Relaxed point defects in In3GaN4 (I-42m)

Each is one defect in a periodic cell, named by the atoms that it adds and removes. Nearby atoms may have rearranged, and its site needn't be the most stable one. Unless it was free, the lattice is the bulk crystal's, which may come from another functional.

One N vacancy (Ga8In24N31, charge +3), relaxed in r2SCAN+rVV10:
63
Lattice="-9.7291 0 0 0 -9.7291 0 -4.8645 -4.8645 9.6799" pbc="T T T"
In -4.861 -4.864 0
Ga -2.434 -2.432 0.001
N -6.162 -8.398 1.127
N -1.313 -8.449 1.121
N -8.402 -6.154 1.123
N -3.551 -6.166 1.129
N -6.166 -3.552 1.126
N -1.306 -3.554 1.144
N -8.45 -1.313 1.124
N -3.556 -1.303 1.142
In -7.12 -9.881 2.234
In -9.88 -7.119 2.234
In -2.452 -9.726 2.42
In -4.835 -7.29 2.41
In -7.289 -4.836 2.409
In -2.451 -4.847 2.407
In -9.726 -2.453 2.422
In -4.848 -2.45 2.403
N -10.858 -10.86 3.69
N -6.014 -10.858 3.718
N -3.742 -8.604 3.701
N -10.854 -6.015 3.718
N -5.954 -5.956 3.661
N -8.6 -3.745 3.701
N -3.731 -3.731 3.7
Ga -4.857 -9.726 4.833
In -2.458 -7.307 4.84
Ga -9.725 -4.856 4.834
In -7.304 -2.462 4.842
Ga -4.84 -4.837 4.852
In -2.462 -2.459 4.859
In -7.092 -7.092 5.002
Ga -9.976 -9.977 5.09
N -8.588 -10.872 5.989
N -3.741 -10.854 5.97
N -10.868 -8.59 5.99
N -6.003 -8.612 5.967
N -8.61 -6.006 5.967
N -3.736 -5.997 5.971
N -10.852 -3.741 5.969
N -5.993 -3.739 5.976
In -9.747 -12.2 7.293
In -4.867 -12.163 7.26
In -12.198 -9.748 7.293
In -7.304 -9.72 7.282
In -9.721 -7.302 7.285
In -4.849 -7.282 7.278
In -12.163 -4.866 7.257
In -7.282 -4.847 7.282
N -13.291 -13.294 8.536
N -8.421 -13.295 8.548
N -11.026 -11.031 8.543
N -6.161 -11.027 8.538
N -13.293 -8.422 8.545
N -11.028 -6.161 8.539
N -6.171 -6.175 8.54
N -8.425 -8.427 8.551
Ga -12.168 -12.163 9.649
In -4.866 -4.867 9.649
Ga -7.308 -12.14 9.656
In -4.887 -9.696 9.658
Ga -12.144 -7.306 9.657
In -9.701 -4.881 9.659

One N vacancy (Ga8In24N31, charge +1), loosely relaxed in r2SCAN+rVV10:
63
Lattice="-9.7291 0 0 0 -9.7291 0 -4.8645 -4.8645 9.6799" pbc="T T T"
Ga -2.405 -7.294 0.004
In -4.857 -4.857 0.007
In -0.006 -4.864 0.004
Ga -7.294 -2.402 0.008
Ga -2.43 -2.431 0.002
In -4.869 -0.008 0.016
N -6.165 -8.413 1.131
N -8.413 -6.161 1.121
N -3.547 -6.169 1.123
N -1.299 -3.555 1.137
N -6.17 -3.547 1.124
N -3.554 -1.303 1.142
N -1.264 -8.417 1.163
N -8.417 -1.256 1.168
In -2.439 -9.715 2.406
In -9.631 -7.337 2.447
In -4.845 -7.29 2.405
In -2.409 -4.882 2.409
In -7.292 -4.85 2.403
In -9.714 -2.44 2.404
In -4.883 -2.411 2.414
In -7.343 -9.629 2.455
N -10.868 -10.87 3.69
N -6.034 -10.818 3.69
N -3.732 -8.601 3.7
N -10.817 -6.034 3.689
N -5.984 -5.986 3.678
N -8.598 -3.736 3.698
N -3.743 -3.747 3.678
Ga -4.871 -9.721 4.829
In -7.296 -7.296 4.777
In -2.439 -7.292 4.823
Ga -9.725 -4.869 4.826
Ga -4.866 -4.866 4.835
In -2.464 -2.464 4.842
In -7.293 -2.44 4.824
Ga -9.904 -9.907 5.01
N -6.023 -8.59 5.944
N -8.597 -6.027 5.944
N -8.598 -10.873 5.989
N -3.739 -10.85 5.969
N -10.864 -8.589 5.985
N -3.732 -5.994 5.963
N -10.85 -3.741 5.967
N -5.994 -3.734 5.965
In -4.878 -7.288 7.243
In -7.289 -4.882 7.242
In -9.728 -12.203 7.297
In -4.868 -12.165 7.255
In -12.193 -9.725 7.292
In -7.293 -9.716 7.269
In -9.72 -7.29 7.278
In -12.164 -4.869 7.255
N -13.284 -13.289 8.531
N -11.021 -11.024 8.535
N -6.162 -11.028 8.531
N -8.423 -8.424 8.546
N -11.028 -6.159 8.538
N -6.166 -6.168 8.541
N -8.406 -13.319 8.556
N -13.301 -8.395 8.552
Ga -12.158 -12.156 9.664
In -4.862 -4.861 9.664

One N vacancy (Ga8In24N31, charge +2, atomic moments summing to 0.6 μB), relaxed in r2SCAN+rVV10:
63
Lattice="-9.7291 0 0 0 -9.7291 0 -4.8645 -4.8645 9.6799" pbc="T T T"
In -4.859 -4.859 0.002
Ga -2.432 -2.431 0.003
In -4.856 -0.016 0.002
N -6.157 -8.399 1.121
N -1.284 -8.428 1.147
N -8.401 -6.151 1.117
N -3.547 -6.165 1.123
N -1.302 -3.554 1.143
N -6.167 -3.547 1.123
N -3.554 -1.303 1.145
N -8.427 -1.278 1.151
In -7.251 -9.719 2.363
In -2.443 -9.719 2.414
In -4.836 -7.288 2.405
In -9.727 -7.242 2.356
In -2.426 -4.868 2.408
In -7.287 -4.839 2.405
In -9.717 -2.445 2.413
In -4.871 -2.425 2.407
N -10.866 -10.869 3.692
N -6.027 -10.834 3.703
N -3.737 -8.602 3.7
N -10.833 -6.026 3.704
N -5.97 -5.973 3.666
N -8.598 -3.741 3.7
N -3.742 -3.742 3.686
Ga -4.863 -9.725 4.831
In -2.449 -7.299 4.832
Ga -9.724 -4.863 4.831
Ga -4.859 -4.857 4.843
In -7.297 -2.451 4.833
In -2.466 -2.466 4.849
In -7.215 -7.217 4.857
Ga -9.947 -9.949 5.057
N -8.592 -10.875 5.992
N -3.74 -10.853 5.968
N -10.868 -8.59 5.99
N -6.015 -8.603 5.952
N -8.601 -6.02 5.951
N -3.735 -5.996 5.968
N -10.851 -3.742 5.968
N -5.994 -3.737 5.97
In -9.735 -12.205 7.297
In -4.867 -12.165 7.257
In -12.199 -9.735 7.293
In -7.297 -9.718 7.276
In -9.719 -7.295 7.28
In -4.872 -7.285 7.256
In -12.164 -4.868 7.256
In -7.285 -4.872 7.256
N -13.286 -13.289 8.534
N -11.021 -11.024 8.534
N -6.163 -11.029 8.535
N -8.422 -8.424 8.548
N -11.028 -6.161 8.537
N -6.167 -6.171 8.544
N -8.411 -13.313 8.554
N -13.302 -8.407 8.551
Ga -12.159 -12.155 9.652
Ga -7.286 -12.152 9.673
In -4.882 -9.716 9.675
Ga -12.153 -7.281 9.676
In -4.863 -4.862 9.658

One Ga vacancy (Ga7In24N32, charge -3), relaxed in r2SCAN+rVV10:
63
Lattice="-9.7291 0 0 0 -9.7291 0 -4.8645 -4.8645 9.6799" pbc="T T T"
In -9.73 -9.73 0.033
N -6.154 -8.425 1.105
N -1.318 -8.414 1.14
N -8.428 -6.159 1.109
N -3.57 -6.161 1.131
N -6.165 -3.567 1.132
N -1.307 -3.578 1.104
N -8.416 -1.316 1.144
N -3.574 -1.305 1.108
In -2.416 -9.751 2.445
In -7.309 -9.709 2.442
In -9.712 -7.315 2.447
In -4.887 -7.295 2.414
In -7.296 -4.888 2.413
In -2.435 -4.846 2.414
In -9.752 -2.421 2.441
In -4.845 -2.434 2.413
N -10.971 -10.977 3.612
N -8.483 -8.489 3.611
N -5.975 -10.869 3.687
N -3.75 -8.588 3.687
N -10.872 -5.98 3.689
N -5.98 -5.981 3.704
N -8.59 -3.756 3.685
N -3.749 -3.75 3.703
In -12.15 -12.149 4.832
In -7.315 -12.145 4.846
Ga -4.866 -9.726 4.834
In -7.311 -7.31 4.832
Ga -9.733 -4.865 4.835
Ga -4.867 -4.863 4.835
In -12.147 -7.314 4.856
N -3.759 -10.864 5.985
N -5.973 -8.591 5.988
N -8.595 -5.973 5.986
N -3.755 -5.976 5.971
N -10.87 -3.758 5.988
N -5.983 -3.749 5.97
N -8.502 -10.959 6.056
N -10.96 -8.501 6.059
In -9.715 -12.146 7.231
In -12.148 -9.708 7.231
In -7.315 -9.746 7.23
In -9.752 -7.314 7.231
In -4.885 -12.164 7.26
In -4.844 -7.294 7.264
In -12.167 -4.886 7.264
In -7.297 -4.846 7.26
N -13.302 -13.3 8.545
N -11.044 -11.042 8.533
N -8.419 -8.418 8.534
N -6.159 -6.158 8.544
N -8.428 -13.305 8.561
N -6.157 -11.034 8.561
N -13.307 -8.428 8.568
N -11.032 -6.154 8.566
In -9.734 -9.729 9.649
Ga -12.165 -12.162 9.675
Ga -7.302 -12.159 9.676
In -4.866 -9.733 9.678
Ga -12.164 -7.296 9.677
Ga -7.299 -7.296 9.673
In -9.729 -4.866 9.678

One Ga vacancy (Ga7In24N32, charge -2, atomic moments summing to 0.7 μB), loosely relaxed in r2SCAN+rVV10:
63
Lattice="-9.7291 0 0 0 -9.7291 0 -4.8645 -4.8645 9.6799" pbc="T T T"
In -9.737 -9.733 0.023
N -6.168 -8.425 1.128
N -1.329 -8.425 1.135
N -8.424 -6.168 1.127
N -3.571 -6.164 1.136
N -6.165 -3.569 1.136
N -1.307 -3.593 1.097
N -8.43 -1.326 1.138
N -3.584 -1.306 1.106
In -7.269 -9.784 2.402
In -2.439 -9.748 2.434
In -9.782 -7.267 2.401
In -4.877 -7.294 2.421
In -7.293 -4.878 2.419
In -2.444 -4.839 2.415
In -9.752 -2.447 2.428
In -4.839 -2.443 2.417
N -8.386 -8.384 3.499
N -10.994 -11 3.56
N -5.972 -10.878 3.698
N -3.751 -8.592 3.693
N -10.88 -5.975 3.698
N -5.992 -5.995 3.71
N -8.593 -3.757 3.69
N -3.752 -3.754 3.713
In -12.143 -12.142 4.834
Ga -4.862 -9.73 4.839
Ga -9.736 -4.859 4.839
Ga -4.871 -4.867 4.848
In -7.314 -12.157 4.853
In -12.159 -7.308 4.857
In -7.279 -7.275 4.906
N -3.75 -10.866 5.985
N -5.973 -8.6 5.996
N -8.602 -5.969 5.997
N -3.76 -5.98 5.978
N -5.984 -3.754 5.976
N -10.87 -3.75 5.987
N -8.49 -10.951 6.053
N -10.942 -8.484 6.052
In -9.715 -12.134 7.224
In -7.314 -9.751 7.248
In -12.131 -9.712 7.222
In -4.88 -12.166 7.259
In -9.753 -7.305 7.254
In -4.842 -7.298 7.276
In -12.17 -4.879 7.261
In -7.299 -4.839 7.275
N -11.043 -11.043 8.539
N -8.421 -8.42 8.54
N -6.165 -6.164 8.547
N -13.303 -13.301 8.551
N -8.441 -13.297 8.564
N -6.153 -11.043 8.564
N -13.294 -8.44 8.563
N -11.045 -6.149 8.571
Ga -12.166 -12.164 9.673
Ga -7.309 -12.158 9.672
In -9.733 -9.73 9.654
In -4.863 -9.739 9.668
Ga -12.164 -7.305 9.675
Ga -7.301 -7.299 9.678
In -9.734 -4.865 9.674

One In vacancy (Ga8In23N32, charge -3), relaxed in r2SCAN+rVV10:
63
Lattice="-9.7291 0 0 0 -9.7291 0 -4.8645 -4.8645 9.6799" pbc="T T T"
Ga -2.438 -7.295 0.024
In -4.866 -4.866 0.002
Ga -7.296 -2.435 0.02
In -4.867 -0.001 -0.001
N -6.153 -8.402 1.135
N -8.404 -6.15 1.135
N -3.592 -6.14 1.144
N -6.142 -3.59 1.143
N -1.329 -3.58 1.136
N -3.583 -1.328 1.137
N -1.401 -8.332 1.185
N -8.328 -1.404 1.189
In -7.35 -9.733 2.346
In -2.383 -9.725 2.344
In -9.736 -7.349 2.343
In -9.728 -2.382 2.347
In -4.847 -7.306 2.43
In -2.426 -4.886 2.431
In -7.305 -4.847 2.43
In -4.885 -2.426 2.431
N -10.872 -10.872 3.703
N -6.006 -10.84 3.699
N -8.59 -8.588 3.701
N -3.728 -8.625 3.7
N -10.835 -6.004 3.701
N -5.994 -5.995 3.709
N -8.62 -3.726 3.698
N -3.738 -3.739 3.708
Ga -9.732 -9.728 4.815
Ga -4.867 -9.731 4.835
In -2.429 -7.304 4.817
Ga -9.729 -4.865 4.835
In -7.303 -2.43 4.82
In -12.169 -12.169 4.861
In -7.293 -7.293 4.862
Ga -4.867 -4.866 4.856
N -8.605 -10.856 5.964
N -3.76 -10.866 5.973
N -10.856 -8.604 5.966
N -5.972 -8.597 5.974
N -8.594 -5.972 5.974
N -3.727 -6.005 5.973
N -10.863 -3.76 5.973
N -6.004 -3.729 5.976
In -9.747 -12.171 7.245
In -12.171 -9.75 7.244
In -7.291 -9.713 7.245
In -9.71 -7.291 7.245
In -4.858 -12.216 7.331
In -4.873 -7.248 7.329
In -12.213 -4.858 7.327
In -7.244 -4.875 7.333
N -8.445 -13.274 8.538
N -13.196 -13.201 8.494
N -10.998 -11.001 8.53
N -6.188 -11.016 8.537
N -8.459 -8.462 8.531
N -13.272 -8.448 8.536
N -6.259 -6.265 8.495
N -11.012 -6.189 8.535
Ga -12.159 -12.155 9.645
Ga -7.305 -7.302 9.648
In -4.868 -9.73 9.678

One In vacancy (Ga8In23N32, charge -2, atomic moments summing to 0.7 μB), loosely relaxed in r2SCAN+rVV10:
63
Lattice="-9.7291 0 0 0 -9.7291 0 -4.8645 -4.8645 9.6799" pbc="T T T"
Ga -7.29 -2.442 0.024
N -6.157 -8.404 1.13
N -8.405 -6.151 1.13
N -6.129 -3.603 1.14
N -1.327 -3.576 1.133
N -3.585 -1.327 1.134
N -1.483 -8.256 1.25
N -3.57 -6.161 1.151
N -8.319 -1.416 1.196
In -7.336 -9.746 2.346
In -9.715 -2.397 2.349
In -2.418 -9.775 2.386
In -9.687 -7.32 2.381
In -4.864 -7.305 2.428
In -2.426 -4.87 2.43
In -7.301 -4.846 2.429
In -4.89 -2.431 2.432
N -10.862 -10.879 3.702
N -5.995 -10.837 3.705
N -8.582 -8.6 3.699
N -3.718 -8.611 3.69
N -10.847 -6.018 3.689
N -5.993 -5.997 3.706
N -8.621 -3.74 3.701
N -3.737 -3.741 3.706
Ga -9.73 -9.73 4.82
Ga -4.858 -9.729 4.838
In -2.433 -7.299 4.842
Ga -9.729 -4.877 4.836
In -7.304 -2.431 4.811
In -7.285 -7.298 4.863
Ga -4.867 -4.867 4.852
In -12.165 -2.448 4.863
N -8.602 -10.858 5.96
N -3.744 -10.861 5.968
N -10.854 -8.606 5.966
N -5.953 -8.581 5.982
N -8.597 -5.987 5.971
N -3.733 -6 5.981
N -10.876 -3.779 5.976
N -6.004 -3.729 5.965
In -9.754 -12.173 7.229
In -7.288 -9.708 7.231
In -4.856 -12.206 7.301
In -12.163 -9.748 7.251
In -9.712 -7.298 7.252
In -4.867 -7.235 7.347
In -12.223 -4.863 7.343
In -7.255 -4.873 7.304
N -8.452 -13.283 8.522
N -13.212 -13.186 8.493
N -10.992 -11.008 8.532
N -6.179 -11.013 8.521
N -8.445 -8.463 8.534
N -13.27 -8.447 8.539
N -11.016 -6.193 8.538
N -6.269 -6.24 8.506
Ga -12.156 -12.154 9.644
Ga -7.339 -12.125 9.632
In -9.72 -9.737 9.673
In -4.867 -9.724 9.673
Ga -7.307 -7.302 9.653
In -9.741 -4.868 9.674

One interstitial N atom (Ga8In24N33, charge +1, atomic moments summing to 1.5 μB), loosely relaxed in r2SCAN+rVV10:
65
Lattice="-9.7291 0 0 0 -9.7291 0 -4.8645 -4.8645 9.6799" pbc="T T T"
In -0.036 -9.724 0.005
N -6.197 -8.43 1.13
N -1.336 -8.413 1.127
N -3.618 -6.189 1.122
N -6.205 -3.559 1.128
N -8.435 -1.285 1.121
N -3.693 -1.208 1.095
N -8.382 -6.232 1.167
N -1.962 -3.427 1.162
N -0.757 -3.869 1.403
In -7.302 -9.703 2.421
In -2.472 -9.733 2.384
In -9.763 -7.292 2.419
In -4.915 -7.333 2.419
In -7.304 -4.872 2.432
In -4.903 -2.414 2.397
In -2.631 -5.025 2.586
In -9.528 -2.323 2.604
N -10.895 -10.858 3.683
N -6.019 -10.853 3.7
N -8.63 -8.6 3.691
N -3.761 -8.618 3.69
N -10.89 -6.019 3.736
N -6.012 -6.013 3.705
N -3.82 -3.714 3.734
N -8.533 -3.753 3.79
Ga -9.754 -9.717 4.827
Ga -4.894 -9.727 4.835
In -7.332 -7.301 4.838
Ga -9.755 -4.858 4.843
In -2.47 -2.429 4.827
In -7.259 -12.141 4.898
In -2.487 -7.334 4.855
Ga -4.926 -4.876 4.859
N -10.897 -8.62 5.943
N -3.769 -10.86 5.969
N -8.625 -10.843 5.962
N -6.024 -8.601 5.97
N -8.635 -5.996 5.967
N -3.78 -6.006 5.969
N -10.895 -3.73 5.957
N -6.006 -3.747 6.006
In -9.763 -12.146 7.227
In -12.163 -9.747 7.223
In -9.823 -7.278 7.196
In -12.215 -4.856 7.23
In -7.349 -4.843 7.234
In -4.88 -12.175 7.25
In -7.333 -9.706 7.255
In -4.909 -7.305 7.259
N -13.321 -13.296 8.545
N -8.459 -13.265 8.515
N -11.06 -11.039 8.534
N -6.2 -11.024 8.532
N -13.292 -8.424 8.508
N -8.535 -8.41 8.47
N -11.087 -6.157 8.512
N -6.21 -6.151 8.528
In -14.41 -9.916 9.535
Ga -7.567 -7.103 9.494
In -9.818 -14.533 9.617
Ga -12.161 -12.192 9.671
Ga -7.331 -12.16 9.67
In -9.77 -9.725 9.67
Ga -12.183 -7.293 9.665

One interstitial N atom (Ga8In24N33, charge +3), loosely relaxed in r2SCAN+rVV10:
65
Lattice="-9.7291 0 0 0 -9.7291 0 -4.8645 -4.8645 9.6799" pbc="T T T"
Ga -2.442 -7.306 0.022
Ga -7.305 -2.44 0.022
N -1.309 -8.449 1.132
N -3.57 -6.165 1.132
N -6.161 -3.571 1.132
N -8.446 -1.311 1.132
N -6.192 -8.418 1.16
N -8.42 -6.188 1.162
N -1.622 -3.258 1.184
N -3.244 -1.632 1.186
N -2.44 -2.446 1.898
In -7.32 -9.718 2.433
In -9.715 -7.322 2.434
In -4.893 -7.29 2.434
In -7.287 -4.894 2.435
In -2.344 -9.617 2.554
In -2.533 -4.995 2.553
In -4.993 -2.536 2.555
In -9.616 -2.351 2.551
N -6.011 -10.841 3.703
N -8.598 -8.603 3.727
N -3.764 -8.595 3.703
N -10.84 -6.019 3.705
N -6.007 -6.012 3.729
N -8.588 -3.767 3.705
N -10.828 -10.832 3.773
N -3.78 -3.783 3.774
Ga -4.87 -9.735 4.847
Ga -9.739 -4.869 4.845
In -2.442 -2.441 4.843
In -7.303 -12.166 4.851
Ga -9.707 -9.709 4.888
In -7.305 -7.306 4.861
In -2.44 -7.306 4.853
Ga -4.901 -4.902 4.891
N -8.604 -10.892 5.975
N -3.747 -10.863 5.975
N -10.896 -8.611 5.974
N -5.992 -8.617 5.973
N -8.617 -5.993 5.97
N -3.717 -6.006 5.976
N -10.864 -3.746 5.973
N -6.001 -3.713 5.976
In -9.754 -12.159 7.249
In -7.279 -9.791 7.198
In -9.791 -7.282 7.195
In -4.818 -7.331 7.198
In -12.18 -4.855 7.248
In -7.329 -4.819 7.195
In -4.854 -12.179 7.251
In -12.16 -9.756 7.251
N -8.495 -8.495 8.399
N -6.112 -6.114 8.397
N -13.298 -13.3 8.552
N -8.427 -13.306 8.566
N -11.037 -11.039 8.552
N -6.18 -11.036 8.569
N -13.303 -8.431 8.57
N -11.035 -6.184 8.564
Ga -7.302 -7.304 9.179
In -9.867 -14.474 9.566
In -14.481 -9.86 9.574
Ga -12.17 -12.166 9.663
In -9.734 -9.735 9.665
In -4.873 -4.875 9.664

One interstitial N atom (Ga8In24N33, charge -1), loosely relaxed in r2SCAN+rVV10:
65
Lattice="-9.7291 0 0 0 -9.7291 0 -4.8645 -4.8645 9.6799" pbc="T T T"
In -4.869 -4.872 0.019
Ga -2.43 -2.431 0.011
In -9.726 -9.724 0.071
N -6.106 -8.439 1.034
N -8.439 -6.114 1.043
N -1.359 -8.405 1.095
N -8.4 -1.35 1.101
N -3.548 -1.301 1.146
N -3.578 -6.169 1.161
N -6.167 -3.578 1.158
N -1.298 -3.545 1.151
In -7.234 -9.749 2.356
In -2.396 -9.724 2.447
In -4.917 -7.319 2.43
In -9.749 -7.249 2.36
In -7.319 -4.914 2.428
In -2.429 -4.862 2.423
In -4.857 -2.435 2.421
In -9.722 -2.388 2.452
N -9.14 -9.119 3.36
N -8.009 -8.036 3.377
N -11.008 -11.005 3.75
N -5.988 -10.862 3.713
N -3.741 -8.602 3.711
N -10.855 -5.995 3.714
N -5.927 -5.928 3.708
N -8.602 -3.743 3.712
N -3.739 -3.744 3.691
In -7.304 -12.156 4.836
In -12.155 -7.305 4.838
Ga -4.837 -4.837 4.844
Ga -9.878 -9.87 4.885
Ga -4.87 -9.727 4.851
Ga -9.729 -4.868 4.852
In -2.511 -2.507 4.906
In -7.161 -7.158 4.985
N -8.621 -10.882 5.997
N -3.77 -10.869 6.01
N -10.881 -8.618 6.006
N -5.947 -8.604 6.043
N -8.608 -5.951 6.044
N -3.721 -5.983 5.982
N -10.872 -3.77 6.008
N -5.983 -3.722 5.982
In -9.746 -12.184 7.272
In -4.891 -12.157 7.309
In -12.186 -9.746 7.279
In -7.317 -9.727 7.251
In -9.727 -7.317 7.26
In -4.832 -7.271 7.296
In -12.161 -4.888 7.308
In -7.267 -4.834 7.295
N -8.415 -13.273 8.528
N -11.025 -11.028 8.536
N -13.279 -8.426 8.536
N -13.302 -13.301 8.561
N -6.2 -11.01 8.554
N -8.427 -8.432 8.557
N -11.011 -6.197 8.553
N -6.156 -6.161 8.566
In -9.679 -4.882 9.647
Ga -12.158 -12.157 9.675
Ga -7.334 -12.141 9.678
In -4.886 -9.686 9.657
Ga -12.145 -7.332 9.679

One interstitial N atom (Ga8In24N33, charge -3), loosely relaxed in r2SCAN+rVV10:
65
Lattice="-9.7291 0 0 0 -9.7291 0 -4.8645 -4.8645 9.6799" pbc="T T T"
In -4.811 -4.823 0.04
Ga -2.548 -2.55 0.115
N -6.203 -8.413 1.141
N -1.223 -8.423 1.115
N -8.409 -6.205 1.139
N -1.054 -3.582 1.132
N -6.374 -3.528 1.137
N -8.418 -1.233 1.118
N -3.575 -1.05 1.11
N -3.518 -6.381 1.155
N -3.64 -3.638 1.209
In -7.274 -9.737 2.427
In -2.415 -9.662 2.408
In -9.731 -7.276 2.424
In -4.87 -7.318 2.428
In -7.317 -4.865 2.421
In -2.468 -4.828 2.385
In -4.822 -2.469 2.382
In -9.661 -2.413 2.418
N -5.97 -10.882 3.704
N -10.848 -10.846 3.685
N -8.592 -8.593 3.695
N -3.731 -8.595 3.734
N -10.878 -5.973 3.702
N -5.998 -5.997 3.718
N -8.588 -3.731 3.737
N -3.723 -3.746 3.939
Ga -9.724 -9.722 4.817
Ga -4.838 -9.745 4.832
In -7.301 -7.301 4.85
In -2.463 -7.268 4.837
Ga -9.74 -4.841 4.83
In -7.261 -2.466 4.84
In -12.139 -12.142 4.856
Ga -4.878 -4.879 4.905
N -8.598 -10.88 5.915
N -10.877 -8.598 5.918
N -5.976 -8.615 5.93
N -8.618 -5.981 5.933
N -3.721 -10.838 6.004
N -3.767 -6.036 6.03
N -6.029 -3.772 6.037
N -10.833 -3.724 5.999
In -4.858 -12.173 7.24
In -7.281 -9.76 7.201
In -9.767 -7.278 7.203
In -12.174 -4.855 7.232
In -9.708 -12.13 7.256
In -12.124 -9.714 7.259
In -4.924 -7.331 7.29
In -7.326 -4.932 7.292
N -8.418 -8.412 8.28
N -13.284 -13.288 8.526
N -8.415 -13.282 8.482
N -6.151 -11.045 8.523
N -13.278 -8.423 8.484
N -11.048 -6.149 8.519
N -11.01 -11.018 8.558
N -6.216 -6.225 8.592
In -4.878 -4.887 9.648
In -9.757 -14.525 9.651
Ga -12.158 -12.161 9.674
Ga -7.271 -12.216 9.663
In -14.529 -9.755 9.657
Ga -12.215 -7.271 9.658

One interstitial N atom (Ga8In24N33, charge +2, atomic moments summing to 0.7 μB), loosely relaxed in r2SCAN+rVV10:
65
Lattice="-9.7291 0 0 0 -9.7291 0 -4.8645 -4.8645 9.6799" pbc="T T T"
N -6.198 -8.431 1.13
N -1.332 -8.413 1.131
N -3.616 -6.191 1.123
N -6.205 -3.559 1.13
N -1.959 -3.489 1.083
N -8.444 -1.286 1.114
N -3.654 -1.232 1.11
N -8.393 -6.226 1.172
N -0.831 -3.854 1.359
In -7.299 -9.697 2.422
In -2.467 -9.712 2.397
In -9.765 -7.301 2.428
In -4.925 -7.335 2.424
In -7.302 -4.868 2.429
In -4.908 -2.42 2.399
In -9.493 -2.249 2.643
In -2.689 -5.098 2.656
N -6.019 -10.855 3.694
N -10.904 -10.85 3.697
N -8.627 -8.603 3.695
N -3.766 -8.613 3.696
N -10.891 -6.031 3.744
N -6.018 -6.007 3.706
N -3.812 -3.708 3.735
N -8.573 -3.753 3.759
In -2.468 -12.16 4.842
Ga -9.744 -9.711 4.842
Ga -4.898 -9.728 4.837
In -7.332 -7.298 4.843
In -7.269 -12.135 4.889
In -2.491 -7.347 4.877
Ga -9.772 -4.86 4.851
Ga -4.931 -4.875 4.862
N -3.77 -10.857 5.97
N -8.624 -10.847 5.97
N -10.886 -8.617 5.956
N -6.024 -8.601 5.971
N -8.637 -5.99 5.966
N -3.777 -5.997 5.97
N -10.894 -3.728 5.966
N -6.017 -3.739 5.984
In -4.879 -12.189 7.233
In -9.759 -12.149 7.239
In -12.149 -9.755 7.215
In -9.818 -7.271 7.203
In -4.907 -7.301 7.248
In -12.209 -4.856 7.24
In -7.352 -4.826 7.222
In -7.326 -9.709 7.254
N -13.321 -13.291 8.545
N -8.455 -13.27 8.528
N -11.059 -11.037 8.541
N -6.19 -11.026 8.533
N -13.291 -8.423 8.506
N -8.516 -8.408 8.486
N -11.08 -6.157 8.525
N -6.204 -6.136 8.511
Ga -7.581 -7.045 9.434
In -14.346 -9.968 9.464
In -9.808 -14.537 9.63
In -4.904 -14.575 9.678
Ga -12.157 -12.196 9.667
Ga -7.323 -12.163 9.675
In -9.773 -9.724 9.678
Ga -12.177 -7.296 9.668

One interstitial N atom (Ga8In24N33, charge -2, atomic moments summing to 0.8 μB), loosely relaxed in r2SCAN+rVV10:
65
Lattice="-9.7291 0 0 0 -9.7291 0 -4.8645 -4.8645 9.6799" pbc="T T T"
In -4.864 -4.783 0.005
Ga -2.483 -2.569 0.064
N -6.166 -8.412 1.134
N -1.279 -8.421 1.126
N -3.532 -6.258 1.13
N -8.413 -6.225 1.142
N -1.033 -3.58 1.115
N -6.377 -3.54 1.149
N -8.416 -1.22 1.118
N -3.57 -1.161 1.134
N -3.629 -3.606 1.192
In -7.27 -9.715 2.423
In -2.421 -9.707 2.421
In -9.748 -7.288 2.427
In -4.854 -7.279 2.411
In -7.337 -4.885 2.431
In -2.427 -4.784 2.408
In -4.876 -2.498 2.429
In -9.646 -2.408 2.417
N -10.843 -10.861 3.691
N -5.989 -10.875 3.707
N -8.596 -8.594 3.696
N -3.734 -8.59 3.702
N -10.875 -5.972 3.705
N -5.994 -5.994 3.717
N -8.591 -3.736 3.738
N -3.734 -3.73 3.92
Ga -9.723 -9.729 4.821
Ga -4.843 -9.735 4.819
In -7.301 -7.298 4.846
In -2.461 -7.272 4.829
Ga -9.74 -4.843 4.839
In -7.273 -2.465 4.848
In -12.137 -12.144 4.87
Ga -4.88 -4.878 4.905
N -8.607 -10.891 5.927
N -10.875 -8.597 5.915
N -5.974 -8.609 5.926
N -8.609 -5.978 5.943
N -3.728 -10.834 5.99
N -3.758 -6.03 6.021
N -6.028 -3.767 6.036
N -10.837 -3.73 6.009
In -4.848 -12.174 7.238
In -7.271 -9.77 7.185
In -12.132 -9.712 7.242
In -9.754 -7.287 7.198
In -12.168 -4.868 7.247
In -9.714 -12.14 7.275
In -4.914 -7.326 7.279
In -7.326 -4.914 7.297
N -8.407 -8.436 8.287
N -13.284 -13.295 8.533
N -8.424 -13.289 8.527
N -6.147 -11.047 8.517
N -13.276 -8.421 8.482
N -11.038 -6.171 8.525
N -11.025 -11.013 8.552
N -6.203 -6.214 8.581
In -14.512 -9.768 9.645
In -9.746 -14.577 9.667
Ga -12.151 -12.17 9.674
Ga -7.285 -12.173 9.667
Ga -12.221 -7.273 9.664
In -4.891 -4.869 9.659
